Relaxed point defects in CuIn2Mg4AgAlLiS10 (P21)

Each is one defect in a periodic cell, named by the atoms that it adds and removes. Nearby atoms may have rearranged, and its site needn't be the most stable one. Unless it was free, the lattice is the bulk crystal's, which may come from another functional.

One interstitial Ag atom (Ag5Al4Cu4In8Li4Mg16S40, charge +1), relaxed in r2SCAN:
81
Lattice="8.0104 -6.4714 0.0352 8.0104 6.4714 0.0352 -1.9286 0 17.0889" pbc="T T T"
S 6.006 -0.774 1.022
In 5.99 -3.252 1.108
S 13.994 -0.769 1.068
In 5.986 3.221 1.114
Cu 10.007 -3.233 1.21
S 2 -0.923 1.215
S 9.998 -0.921 1.233
Cu 10.014 3.233 1.224
S 8.077 -4.04 2.236
Mg -0.045 -0.019 2.19
Mg 4.032 -0.02 2.217
Mg 7.968 -0.013 2.243
S 3.902 2.426 2.245
S 8.072 2.437 2.237
Mg 12.013 -0.021 2.261
S 11.925 2.434 2.295
Mg 7.932 -3.224 4.51
S 4.227 -0.812 4.546
Mg 7.932 3.174 4.544
Mg 3.999 -3.254 4.567
S 12.113 -0.867 4.577
S 7.828 -0.788 4.581
Mg 4.022 3.14 4.567
S 7.79 5.641 4.556
Ag 2.066 -0.101 5.521
Al 13.917 -0.08 5.61
Ag 9.988 0.042 5.626
S 5.986 -4.257 5.658
Al 6.017 0.005 5.67
S 5.991 2.261 5.707
S 9.931 -3.91 5.781
S 9.96 2.585 5.75
Ag 8.036 -5.415 7.047
S 6.085 -0.777 7.797
S 14.105 -0.763 7.801
Li 6.095 -3.196 7.953
Li 6.155 3.224 7.954
S 1.966 -0.742 8.085
S 10.011 -0.683 8.09
In 10.002 3.238 8.133
In 10.087 -3.12 8.176
S 4.13 -3.945 9.062
In 4.106 0.033 9.054
In 12.12 0.067 9.102
S 4.159 2.506 9.065
Li 7.985 0 9.205
S 8.052 -4.016 9.354
Li 0.034 -0.117 9.412
S 8.014 2.458 9.369
S 8.095 -1.007 11.433
S 4.127 -0.686 11.407
S 12.151 -0.696 11.441
Al 8.09 -3.257 11.535
Ag 4.075 -3.227 11.545
S 0.089 -1.029 11.548
Ag 4.099 3.23 11.542
Al 8.1 3.184 11.527
S 1.908 2.411 12.538
S 6.258 -4.068 12.557
Mg 6.158 -0.061 12.587
Mg 10.064 -0.068 12.554
Mg 2.08 -0.043 12.566
S 6.268 2.389 12.573
S 9.921 2.384 12.581
Mg 14.142 -0.049 12.672
Mg 6.117 -3.267 14.885
Mg 10.06 -3.26 14.895
S 2.178 -0.811 14.879
S 6.012 -0.817 14.895
S 10.177 -0.808 14.886
Mg 6.121 3.198 14.891
Mg 10.059 3.207 14.89
S 5.999 5.651 14.934
S 4.074 -4.16 15.895
Cu 4.092 0.002 15.92
S 4.073 2.314 15.898
In 0.087 -0.027 15.983
In 8.093 -0.021 16.007
Cu 12.075 0.001 15.963
S 8.088 -4.016 16.111
S 8.093 2.46 16.123

One interstitial Cu atom (Ag4Al4Cu5In8Li4Mg16S40, charge +1), loosely relaxed in r2SCAN:
81
Lattice="8.0104 -6.4714 0.0352 8.0104 6.4714 0.0352 -1.9286 0 17.0889" pbc="T T T"
S 6.004 -0.768 1.009
In 5.997 -3.249 1.115
S 13.995 -0.752 1.084
In 6.017 3.239 1.09
Cu 10.009 -3.207 1.211
S 2.002 -0.912 1.214
Cu 10.027 3.243 1.242
S 10.007 -0.899 1.258
S 8.09 -4.023 2.242
Mg -0.036 0.004 2.196
Mg 4.036 -0.007 2.208
Mg 7.958 -0.005 2.234
S 3.925 2.444 2.21
Mg 12.019 -0.013 2.298
S 11.936 2.444 2.322
S 8.08 2.451 2.26
Mg 4.154 3.055 4.523
Mg 7.962 3.287 4.541
Mg 7.97 -3.345 4.566
Mg 4.112 -3.197 4.573
S 7.811 -0.87 4.558
S 4.218 -0.739 4.552
S 7.814 5.734 4.577
S 12.194 -0.858 4.655
Ag 9.642 0.503 5.408
Ag 2.017 -0.13 5.623
S 6.011 -4.212 5.723
Al 6.03 -0.01 5.679
Al 14.02 0.004 5.742
S 6.093 2.247 5.725
S 10.027 -3.906 5.793
S 10.02 2.822 5.761
Cu 10.662 -1.733 6.066
S 6.107 -0.814 7.793
S 14.108 -0.8 7.853
Li 6.112 -3.252 7.961
Li 6.145 3.227 7.967
S 10.033 -0.818 8.051
S 1.996 -0.703 8.109
In 10.019 3.297 8.209
In 10.012 -3.354 8.302
S 4.125 -3.989 9.072
In 4.144 -0.018 9.087
In 12.127 0.019 9.103
S 4.176 2.457 9.102
Li -0.033 -0.044 9.21
Li 7.996 -0.041 9.176
S 7.961 -4.065 9.392
S 8.029 2.42 9.362
S 0.076 -1.01 11.433
S 8.101 -1.002 11.429
S 4.136 -0.715 11.44
Ag 4.077 -3.262 11.549
Al 8.076 -3.26 11.527
S 12.129 -0.696 11.454
Al 8.09 3.203 11.507
Ag 4.088 3.235 11.568
Mg 2.048 -0.05 12.525
S 1.894 2.409 12.54
S 6.259 -4.065 12.585
Mg 6.168 -0.052 12.594
Mg 10.053 -0.047 12.566
Mg 14.158 -0.05 12.639
S 6.27 2.401 12.571
S 9.903 2.406 12.587
Mg 6.121 -3.257 14.898
Mg 10.065 -3.254 14.889
S 2.17 -0.794 14.857
S 6.028 -0.804 14.908
S 10.183 -0.8 14.895
Mg 6.137 3.212 14.885
Mg 10.063 3.223 14.895
S 6.007 5.664 14.917
S 4.076 -4.151 15.903
Cu 4.087 0.01 15.905
S 4.088 2.322 15.886
In 0.087 -0.012 15.979
In 8.109 -0.004 16.02
Cu 12.086 0.008 15.967
S 8.097 -4 16.121
S 8.1 2.476 16.138

One interstitial Mg atom (Ag4Al4Cu4In8Li4Mg17S40, charge +2), relaxed in r2SCAN:
81
Lattice="8.0104 -6.4714 0.0352 8.0104 6.4714 0.0352 -1.9286 0 17.0889" pbc="T T T"
S 6.036 -0.763 1.01
In 5.999 -3.24 1.085
S 14.009 -0.76 1.099
In 5.982 3.231 1.106
Cu 10.011 -3.223 1.191
S 2.004 -0.921 1.236
S 9.993 -0.915 1.223
Cu 10.042 3.235 1.243
S 8.083 -4.023 2.232
Mg -0.028 0.003 2.208
Mg 4.051 -0.008 2.17
Mg 7.982 0.028 2.233
Mg 12.003 -0.011 2.231
S 3.891 2.433 2.246
S 11.956 2.44 2.325
S 8.073 2.478 2.254
Mg 7.931 -3.162 4.464
S 4.309 -0.822 4.501
Mg 7.93 3.223 4.547
Mg 4.066 -3.259 4.587
S 12.066 -0.887 4.571
S 7.857 -0.742 4.592
Mg 3.968 3.1 4.568
S 7.819 5.731 4.66
Ag 2.201 -0.146 5.505
Al 13.847 -0.097 5.585
Ag 9.988 0.138 5.622
S 6.09 -4.282 5.742
Al 6.041 0.053 5.665
S 5.977 2.31 5.707
S 9.981 2.665 5.743
S 9.832 -3.981 5.848
Mg 8.087 -5.481 7.014
S 6.053 -0.717 7.795
S 14.161 -0.667 7.798
Li 6.155 3.273 7.949
Li 6.047 -3.102 7.987
S 1.885 -0.649 8.056
S 10.031 -0.622 8.072
In 9.96 3.28 8.129
In 10.103 -3.043 8.199
S 4.093 -3.877 9.062
In 4.075 0.104 9.054
In 12.123 0.14 9.135
S 4.158 2.568 9.068
S 8.039 -4.064 9.229
Li 7.974 0.047 9.189
S 7.989 2.507 9.37
Li 0 -0.175 9.515
S 8.091 -1.04 11.372
S 4.105 -0.676 11.378
S 12.157 -0.693 11.431
Al 8.071 -3.287 11.49
Ag 4.043 -3.213 11.57
S 0.089 -1.041 11.622
Ag 4.11 3.233 11.577
Al 8.095 3.178 11.558
S 6.244 -4.074 12.516
Mg 10.05 -0.098 12.547
S 1.891 2.409 12.497
Mg 6.16 -0.083 12.558
Mg 2.089 -0.039 12.602
S 6.263 2.369 12.579
S 9.913 2.357 12.585
Mg 14.126 -0.051 12.709
Mg 6.12 -3.269 14.867
Mg 10.053 -3.264 14.879
S 2.183 -0.816 14.901
S 6.015 -0.819 14.868
S 10.181 -0.814 14.881
Mg 6.126 3.19 14.904
Mg 10.057 3.201 14.896
S 5.989 5.643 14.958
S 4.079 -4.164 15.885
Cu 4.108 0.011 15.909
S 4.066 2.317 15.895
In 0.082 -0.032 15.993
In 8.092 -0.021 15.99
Cu 12.065 0.001 15.983
S 8.085 -4.019 16.099
S 8.098 2.458 16.142

One interstitial Mg atom (Ag4Al4Cu4In8Li4Mg17S40, charge +1, atomic moments summing to 0.6 μB), loosely relaxed in r2SCAN:
81
Lattice="8.0104 -6.4714 0.0352 8.0104 6.4714 0.0352 -1.9286 0 17.0889" pbc="T T T"
S 6.026 -0.754 1.008
In 5.979 -3.23 1.094
S 13.983 -0.763 1.076
In 5.972 3.23 1.109
Cu 10.015 -3.225 1.194
S 2.034 -0.918 1.208
Cu 10.031 3.234 1.246
S 9.988 -0.913 1.251
Mg -0.019 0.022 2.103
S 8.072 -4.005 2.214
Mg 4.055 -0.008 2.201
S 8.063 2.46 2.232
Mg 7.971 0.014 2.253
Mg 12.004 -0.014 2.261
S 3.887 2.434 2.258
S 11.945 2.439 2.332
Mg 7.952 -3.171 4.473
S 4.339 -0.852 4.503
Mg 7.942 3.245 4.522
S 7.883 5.731 4.467
Mg 4.073 -3.293 4.62
S 12.112 -0.875 4.585
S 7.899 -0.745 4.6
Mg 3.972 3.12 4.59
Ag 2.186 -0.209 5.443
Al 13.969 -0.132 5.535
S 6.119 -4.299 5.72
Al 6.069 0.038 5.665
Ag 10.038 0.142 5.698
S 5.995 2.292 5.67
S 9.964 2.673 5.738
S 9.85 -3.985 5.849
Mg 8.136 -5.464 7.042
S 6.43 5.706 7.591
S 6.078 -0.712 7.794
Li 6.172 3.266 7.916
Li 6.014 -3.102 7.993
S 1.896 -0.583 8.036
S 10.028 -0.603 8.129
In 9.936 3.331 8.141
In 10.09 -2.998 8.217
S 4.049 -3.812 9.047
In 4.081 0.111 9.037
S 4.164 2.589 9.059
S 8.018 -4.047 9.246
Li 7.985 0.039 9.202
In 12.259 0.1 9.24
S 7.964 2.497 9.376
Li -0.026 -0.168 9.488
S 8.051 -1.043 11.406
S 4.086 -0.66 11.383
Al 8.035 -3.292 11.489
Ag 4.026 -3.219 11.533
Al 8.063 3.18 11.544
S 0.04 -1.036 11.602
Ag 4.086 3.222 11.573
S 12.056 -0.744 11.66
S 6.212 -4.079 12.529
S 1.85 2.39 12.498
Mg 2.053 -0.052 12.568
Mg 6.124 -0.084 12.571
Mg 9.977 -0.072 12.606
S 6.249 2.361 12.593
S 9.886 2.384 12.588
Mg 14.075 -0.062 12.728
Mg 6.112 -3.277 14.865
Mg 10.047 -3.256 14.856
S 2.19 -0.818 14.875
S 6.007 -0.827 14.888
S 10.143 -0.81 14.927
Mg 6.114 3.199 14.9
Mg 10.044 3.199 14.89
S 6.006 5.649 14.991
S 4.066 -4.157 15.891
Cu 4.1 0.014 15.9
S 4.053 2.323 15.892
In 0.111 -0.024 15.979
In 8.07 -0.018 16.025
Cu 12.061 0.006 15.968
S 8.087 -4.012 16.097
S 8.083 2.463 16.141

One interstitial Al atom (Ag4Al5Cu4In8Li4Mg16S40, charge +3), relaxed in r2SCAN:
81
Lattice="8.0104 -6.4714 0.0352 8.0104 6.4714 0.0352 -1.9286 0 17.0889" pbc="T T T"
S 6.058 -0.759 0.995
In 6.069 3.238 1.036
In 6.066 -3.224 1.113
S 14.033 -0.754 1.104
Cu 10.005 -3.206 1.165
S 2.012 -0.927 1.211
S 9.988 -0.91 1.209
Cu 10.058 3.236 1.23
Mg 11.986 0.102 2.036
Mg 4.061 -0.021 2.112
S 3.943 2.422 2.089
Mg 0.006 0.024 2.17
Mg 7.987 0.021 2.21
S 8.146 -4.015 2.285
S 8.113 2.461 2.256
S 11.985 2.509 2.332
S 12.181 -0.828 4.436
Mg 4.306 2.875 4.356
S 4.239 -0.644 4.522
Mg 8.065 3.302 4.51
Mg 8.092 -3.293 4.577
Mg 4.196 -3.13 4.562
S 7.816 -0.858 4.555
S 7.858 5.757 4.591
Al 13.999 0.067 5.542
Ag 9.58 0.479 5.47
Ag 2.058 -0.234 5.597
S 6.107 -4.188 5.733
Al 6.053 0.022 5.68
S 6.187 2.278 5.718
S 10.118 2.785 5.774
S 10.314 -3.473 5.908
Al 11.329 -1.456 6.417
S 13.359 -1.007 7.5
S 6.072 -0.786 7.789
Li 6.088 -3.21 7.952
Li 6.13 3.126 7.979
S 9.943 -0.799 8.091
S 1.965 -0.625 8.08
In 9.998 3.362 8.197
In 9.968 -3.408 8.496
S 4.114 -3.891 9.112
In 4.13 -0.013 9.12
Li 7.854 0.047 9.221
S 4.166 2.469 9.165
In 11.949 0.183 9.326
S 7.871 -4.077 9.419
Li 0.18 0.019 9.448
S 8.025 2.487 9.359
S 8.114 -1.001 11.402
S 0.081 -1.014 11.516
S 4.118 -0.689 11.452
S 12.119 -0.742 11.524
Al 8.103 3.202 11.546
Ag 4.04 -3.202 11.642
Al 8.031 -3.249 11.584
Ag 4.089 3.182 11.654
S 1.863 2.409 12.539
S 6.213 -4.067 12.589
Mg 6.174 -0.058 12.587
Mg 10.027 -0.067 12.641
Mg 2.057 -0.044 12.604
S 6.285 2.386 12.571
S 9.904 2.379 12.604
Mg 14.159 -0.041 12.703
Mg 6.109 -3.268 14.912
Mg 10.065 -3.266 14.905
S 2.182 -0.814 14.896
S 6.004 -0.823 14.872
S 10.183 -0.818 14.937
Mg 6.16 3.208 14.885
Mg 10.075 3.21 14.924
S 5.997 5.649 14.946
S 4.085 -4.168 15.93
Cu 4.101 0.012 15.899
S 4.109 2.311 15.852
In 0.086 -0.025 15.978
In 8.064 -0.015 15.973
Cu 12.087 0.004 15.994
S 8.087 -4.019 16.101
S 8.107 2.457 16.143

One interstitial Al atom (Ag4Al5Cu4In8Li4Mg16S40, charge +2, atomic moments summing to 0.6 μB), relaxed in r2SCAN:
81
Lattice="8.0104 -6.4714 0.0352 8.0104 6.4714 0.0352 -1.9286 0 17.0889" pbc="T T T"
S 6.064 -0.759 0.995
In 6.083 3.256 0.996
S 14.033 -0.738 1.103
In 6.049 -3.226 1.159
Cu 10.011 -3.195 1.17
S 2.021 -0.915 1.198
S 10.008 -0.895 1.207
Cu 10.076 3.245 1.224
S 3.973 2.42 2.035
Mg 4.07 -0.023 2.129
Mg 11.996 0.081 2.119
Mg 0.016 0.037 2.178
Mg 7.999 0.036 2.211
S 8.116 2.478 2.224
S 8.152 -3.997 2.289
S 11.973 2.5 2.359
Mg 4.345 2.982 4.276
S 7.851 -0.801 4.544
S 12.229 -0.806 4.504
S 4.243 -0.665 4.52
Mg 8.084 3.3 4.497
Mg 8.169 -3.233 4.59
Mg 4.212 -3.145 4.602
S 7.91 5.763 4.585
Ag 2.091 -0.155 5.642
Al 14.064 0.076 5.571
S 6.165 -4.173 5.731
Al 6.062 0.032 5.654
S 6.188 2.292 5.673
S 10.401 -3.488 5.769
Ag 9.555 0.442 5.765
S 10.109 2.803 5.764
Al 11.424 -1.57 6.5
S 13.479 -1.002 7.54
S 6.092 -0.772 7.768
Li 6.112 -3.198 7.979
S 10.045 -0.718 8.048
Li 6.152 3.079 7.971
S 1.947 -0.578 8.113
In 9.989 3.41 8.176
In 9.735 -3.584 8.504
S 4.099 -3.795 9.105
In 4.154 0.047 9.104
S 4.164 2.488 9.089
Li 7.923 0.016 9.178
In 12.009 0.27 9.274
Li 0.028 -0.13 9.428
S 8.044 2.479 9.357
S 7.516 -4.312 9.603
S 8.071 -1.062 11.376
S 4.109 -0.695 11.435
S 12.123 -0.712 11.476
Ag 4.043 3.197 11.537
Al 8.082 3.176 11.544
Al 7.908 -3.322 11.601
Ag 4.018 -3.221 11.648
S 0.064 -1.048 11.562
S 1.821 2.413 12.507
S 6.24 2.375 12.54
Mg 6.161 -0.075 12.568
Mg 10.008 -0.116 12.578
Mg 2.053 -0.032 12.566
S 9.876 2.337 12.606
S 6.132 -4.058 12.739
Mg 14.129 -0.027 12.7
Mg 6.17 3.199 14.846
Mg 10.062 -3.266 14.862
S 2.192 -0.805 14.872
S 6.03 -0.793 14.884
S 10.195 -0.816 14.904
Mg 10.087 3.213 14.901
S 6 5.64 14.949
Mg 6.1 -3.231 15.008
S 4.112 2.321 15.816
Cu 4.104 0.019 15.896
S 4.068 -4.161 15.969
In 0.094 -0.023 15.962
In 8.103 0.002 15.974
Cu 12.09 0.005 15.981
S 8.11 -4.016 16.106
S 8.117 2.474 16.128

One interstitial In atom (Ag4Al4Cu4In9Li4Mg16S40, charge +3), loosely relaxed in r2SCAN:
81
Lattice="8.0104 -6.4714 0.0352 8.0104 6.4714 0.0352 -1.9286 0 17.0889" pbc="T T T"
S 6.028 -0.762 1.014
In 6.004 -3.233 1.067
S 13.999 -0.763 1.094
In 5.989 3.23 1.086
Cu 10.012 -3.216 1.161
S 2.007 -0.926 1.231
S 9.983 -0.915 1.215
Cu 10.054 3.227 1.231
Mg -0.026 0.019 2.146
S 8.091 -4.016 2.21
Mg 4.043 0.006 2.151
Mg 7.979 0.043 2.204
Mg 11.988 0.002 2.198
S 3.89 2.44 2.214
S 8.079 2.485 2.238
S 11.964 2.451 2.32
Mg 7.917 -3.118 4.411
Mg 4.005 -3.196 4.549
S 12.014 -0.876 4.54
S 4.241 -0.762 4.519
Mg 3.995 3.12 4.512
Mg 7.923 3.203 4.527
S 7.806 -0.712 4.569
S 7.779 5.72 4.6
Ag 2.131 -0.103 5.53
Al 13.804 -0.102 5.521
Ag 9.937 0.146 5.593
S 6.081 -4.278 5.703
Al 6.009 0.088 5.661
S 5.963 2.343 5.705
S 9.969 2.679 5.747
S 9.828 -3.883 5.849
In 8.08 -5.485 7.048
S 6.058 -0.67 7.794
S 14.125 -0.671 7.759
Li 6.174 3.243 7.946
Li 6.033 -3.039 7.969
S 1.917 -0.659 8.109
S 10.04 -0.539 8.068
In 9.969 3.243 8.138
In 10.138 -2.949 8.226
S 4.119 -3.842 9.075
In 4.114 0.147 9.092
S 4.168 2.609 9.082
S 8.049 -3.993 9.203
Li 7.975 0.07 9.206
In 12.115 0.187 9.184
S 7.993 2.526 9.383
Li 0.036 -0.221 9.578
S 8.103 -1.042 11.379
S 4.117 -0.657 11.394
S 12.169 -0.695 11.445
Al 8.075 -3.271 11.574
Ag 4.044 -3.184 11.595
Ag 4.134 3.235 11.607
Al 8.107 3.179 11.582
S 0.098 -1.044 11.675
S 6.236 -4.075 12.526
S 1.909 2.408 12.502
Mg 6.171 -0.08 12.579
Mg 10.061 -0.096 12.566
Mg 2.105 -0.04 12.633
S 6.277 2.365 12.591
S 9.93 2.355 12.587
Mg 14.129 -0.053 12.741
Mg 6.119 -3.271 14.883
Mg 10.065 -3.267 14.892
S 2.196 -0.824 14.918
S 6.015 -0.826 14.877
S 10.185 -0.822 14.889
Mg 6.137 3.188 14.914
Mg 10.064 3.198 14.899
S 5.989 5.635 14.98
S 4.081 -4.173 15.884
Cu 4.116 0.007 15.916
S 4.078 2.308 15.888
In 0.092 -0.041 15.988
In 8.093 -0.025 15.985
Cu 12.063 -0.006 15.988
S 8.091 -4.03 16.088
S 8.109 2.45 16.142

One interstitial In atom (Ag4Al4Cu4In9Li4Mg16S40, charge +1), loosely relaxed in r2SCAN:
81
Lattice="8.0104 -6.4714 0.0352 8.0104 6.4714 0.0352 -1.9286 0 17.0889" pbc="T T T"
S 6.083 -0.738 0.93
In 5.926 -3.212 1.021
S 13.923 -0.74 0.959
In 6.06 3.256 1.015
S 2.009 -0.901 1.133
Cu 10.016 -3.23 1.248
S 10.018 -0.907 1.241
Cu 10.019 3.253 1.175
Mg 4.157 -0.071 2.132
Mg 7.844 6.387 2.121
S 7.974 -3.997 2.229
Mg 7.999 0.03 2.232
S 4.025 2.48 2.248
S 8.093 2.484 2.225
Mg 12.015 0.032 2.27
S 11.917 2.486 2.283
In 1.975 1.101 3.568
Mg 4.04 -3.288 4.601
Mg 7.873 -3.134 4.591
S 4.231 -0.823 4.555
S 7.839 -0.713 4.565
S 12.181 -0.721 4.594
Mg 7.934 3.184 4.562
Mg 4.09 3.328 4.637
S 7.778 5.648 4.556
S 6.009 -4.197 5.713
Al 6.012 0.022 5.677
Al 14.003 0.017 5.712
Ag 10.01 0.062 5.678
S 5.994 2.277 5.715
S 9.958 -3.818 5.799
S 9.966 2.616 5.758
Ag 2.014 -0.31 5.923
S 6.08 -0.794 7.785
S 14.095 -0.795 7.818
Li 6.118 -3.238 7.961
Li 6.117 3.236 7.961
S 9.985 -0.726 8.109
In 10 -3.185 8.236
In 10.005 3.197 8.173
S 1.962 -0.802 8.285
S 4.137 -3.997 9.057
In 4.134 0.022 9.086
In 12.116 0.012 9.08
S 4.127 2.487 9.065
Li -0.094 -0.008 9.206
Li 7.97 -0.024 9.197
S 7.979 2.416 9.339
S 7.987 -4.039 9.361
S 0.059 -1.001 11.425
S 8.087 -1.006 11.423
S 4.148 -0.699 11.437
S 12.132 -0.704 11.435
Al 8.067 -3.261 11.492
Ag 4.09 -3.24 11.515
Ag 4.074 3.225 11.536
Al 8.078 3.214 11.462
Mg 2.047 -0.043 12.475
Mg 10.049 -0.041 12.505
S 1.88 2.407 12.52
S 6.266 2.405 12.534
S 9.9 2.411 12.524
S 6.257 -4.066 12.568
Mg 6.176 -0.041 12.576
Mg 14.144 -0.042 12.607
S 2.188 -0.793 14.81
S 10.166 -0.795 14.836
Mg 6.15 3.217 14.827
Mg 10.045 3.226 14.815
Mg 6.139 -3.25 14.867
Mg 10.053 -3.245 14.85
S 6.041 -0.804 14.881
S 6.008 5.67 14.886
S 4.062 -4.132 15.826
Cu 4.097 0.037 15.826
S 4.094 2.338 15.821
In 0.104 -0.002 15.894
Cu 12.074 0.04 15.856
In 8.113 -0.013 15.997
S 8.101 -3.995 16.131
S 8.103 2.469 16.091

One interstitial In atom (Ag4Al4Cu4In9Li4Mg16S40, charge +2, atomic moments summing to 0.8 μB), relaxed in r2SCAN:
81
Lattice="8.0104 -6.4714 0.0352 8.0104 6.4714 0.0352 -1.9286 0 17.0889" pbc="T T T"
S 6.147 -0.769 0.908
S 13.859 -0.768 0.935
In 5.945 -3.234 1.022
In 6.038 3.238 1.016
S 10.015 -0.91 1.241
S 2.003 -0.846 1.231
Cu 10.021 3.298 1.2
Cu 10.018 -3.235 1.254
Mg 4.24 -0.104 2.114
Mg 7.758 6.355 2.108
Mg 8.024 0.051 2.242
S 8.081 2.513 2.233
S 8.016 -4.048 2.28
Mg 11.989 0.05 2.276
S 3.982 2.43 2.299
S 11.924 2.511 2.291
In 1.975 1.082 3.539
S 4.226 -0.782 4.523
S 7.795 5.695 4.53
Mg 4.036 -3.273 4.619
Mg 7.858 -3.095 4.606
S 7.827 -0.682 4.567
S 12.205 -0.693 4.591
Mg 7.945 3.203 4.578
Mg 4.114 3.366 4.655
S 6.01 -4.165 5.727
S 9.965 -3.823 5.705
Al 6.012 0.058 5.694
Ag 10.016 0.071 5.665
Al 14.008 0.056 5.729
S 6.004 2.308 5.728
Ag 2.025 -0.373 5.842
S 9.968 2.625 5.763
S 6.066 -0.797 7.776
S 14.103 -0.792 7.812
Li 6.105 -3.236 7.987
Li 6.128 3.242 7.984
S 9.993 -0.77 8.072
In 9.997 -3.225 8.226
S 1.958 -0.798 8.223
In 9.999 3.188 8.191
S 4.123 2.469 9.046
S 4.125 -4.016 9.066
In 4.122 0.004 9.09
In 12.108 -0.009 9.077
Li -0.087 -0.024 9.208
Li 7.98 -0.04 9.176
S 7.984 -4.057 9.347
S 7.981 2.405 9.352
S 0.068 -1.004 11.427
S 8.088 -1.013 11.401
S 4.136 -0.712 11.435
S 12.134 -0.715 11.434
Ag 4.086 -3.256 11.522
Al 8.073 -3.267 11.483
Ag 4.073 3.216 11.517
Al 8.076 3.212 11.475
Mg 2.045 -0.046 12.492
Mg 6.179 -0.038 12.546
Mg 10.044 -0.041 12.487
S 1.884 2.405 12.52
S 6.258 2.409 12.542
S 9.896 2.409 12.542
S 6.262 -4.07 12.562
Mg 14.148 -0.048 12.609
Mg 10.047 -3.233 14.841
S 2.172 -0.796 14.846
S 10.152 -0.783 14.827
Mg 6.142 3.211 14.835
Mg 10.048 3.22 14.828
Mg 6.145 -3.241 14.851
S 6.054 -0.792 14.862
S 6.015 5.665 14.907
S 4.078 -4.147 15.84
Cu 4.109 0.023 15.806
Cu 12.066 0.029 15.837
S 4.076 2.319 15.835
In 0.093 0.021 15.915
In 8.11 0.003 16
S 8.1 -3.981 16.142
S 8.1 2.497 16.125

S in place of one Li atom (Ag4Al4Cu4In8Li3Mg16S41, charge +1), loosely relaxed in r2SCAN:
80
Lattice="8.0104 -6.4714 0.0352 8.0104 6.4714 0.0352 -1.9286 0 17.0889" pbc="T T T"
S 5.994 -0.744 1.04
In 5.986 -3.227 1.132
S 14.008 -0.746 1.064
In 5.973 3.248 1.117
Cu 10.011 -3.208 1.201
S 1.992 -0.896 1.223
S 10.013 -0.895 1.251
Cu 9.981 3.257 1.252
S 8.079 -4.03 2.222
Mg -0.05 -0.009 2.229
Mg 7.972 0.002 2.242
S 3.893 2.454 2.246
Mg 4.019 -0.003 2.256
Mg 12.039 0.007 2.277
S 8.043 2.459 2.287
S 11.909 2.451 2.29
Mg 7.919 -3.285 4.517
Mg 3.895 3.288 4.54
Mg 3.966 -3.33 4.593
S 4.15 -0.882 4.564
S 7.848 -0.829 4.564
S 12.197 -0.765 4.618
Mg 7.955 3.252 4.581
S 7.799 5.685 4.609
S 5.863 2.099 5.492
Al 5.99 -0.212 5.631
Ag 2 -0.022 5.586
Ag 10.006 0.022 5.627
S 5.98 -4.171 5.69
S 9.92 -3.943 5.729
Al 14.002 0.054 5.709
S 9.909 2.557 5.795
S 5.369 3.268 7.402
S 6.185 -0.813 7.793
S 14.141 -0.577 7.893
Li 6.119 -3.301 7.964
In 9.889 -3.181 8.061
S 2.009 -0.725 8.057
S 10.017 -0.735 8.083
In 9.937 3.254 8.178
S 4.142 2.425 8.884
In 4.17 -0.23 9.042
S 4.095 -3.91 9.078
In 12.091 0.107 9.104
Li 8.063 0.026 9.245
Li 0.058 -0.024 9.257
S 8.015 -4.042 9.374
S 8.047 2.418 9.445
S 12.153 -0.694 11.433
S 4.163 -0.641 11.433
Al 8.119 -3.239 11.502
S 0.118 -0.993 11.461
S 8.127 -0.987 11.457
Ag 4.176 3.238 11.518
Al 8.156 3.213 11.529
Ag 4.111 -3.216 11.562
S 1.973 2.437 12.479
S 6.303 -4.046 12.569
Mg 2.063 -0.028 12.55
Mg 6.21 -0.024 12.609
Mg 10.087 -0.019 12.57
Mg 14.182 -0.033 12.625
S 6.308 2.424 12.585
S 9.96 2.434 12.638
Mg 6.122 -3.241 14.891
Mg 10.082 -3.243 14.864
S 2.174 -0.768 14.877
S 6.017 -0.787 14.912
S 10.184 -0.789 14.892
Mg 6.128 3.236 14.901
Mg 10.063 3.248 14.939
S 6.01 5.69 14.907
S 4.082 -4.129 15.914
Cu 4.089 0.03 15.933
S 4.083 2.34 15.903
In 0.082 0.007 15.993
In 8.107 0 16.021
Cu 12.085 0.029 15.956
S 8.109 -3.982 16.097
S 8.083 2.484 16.15
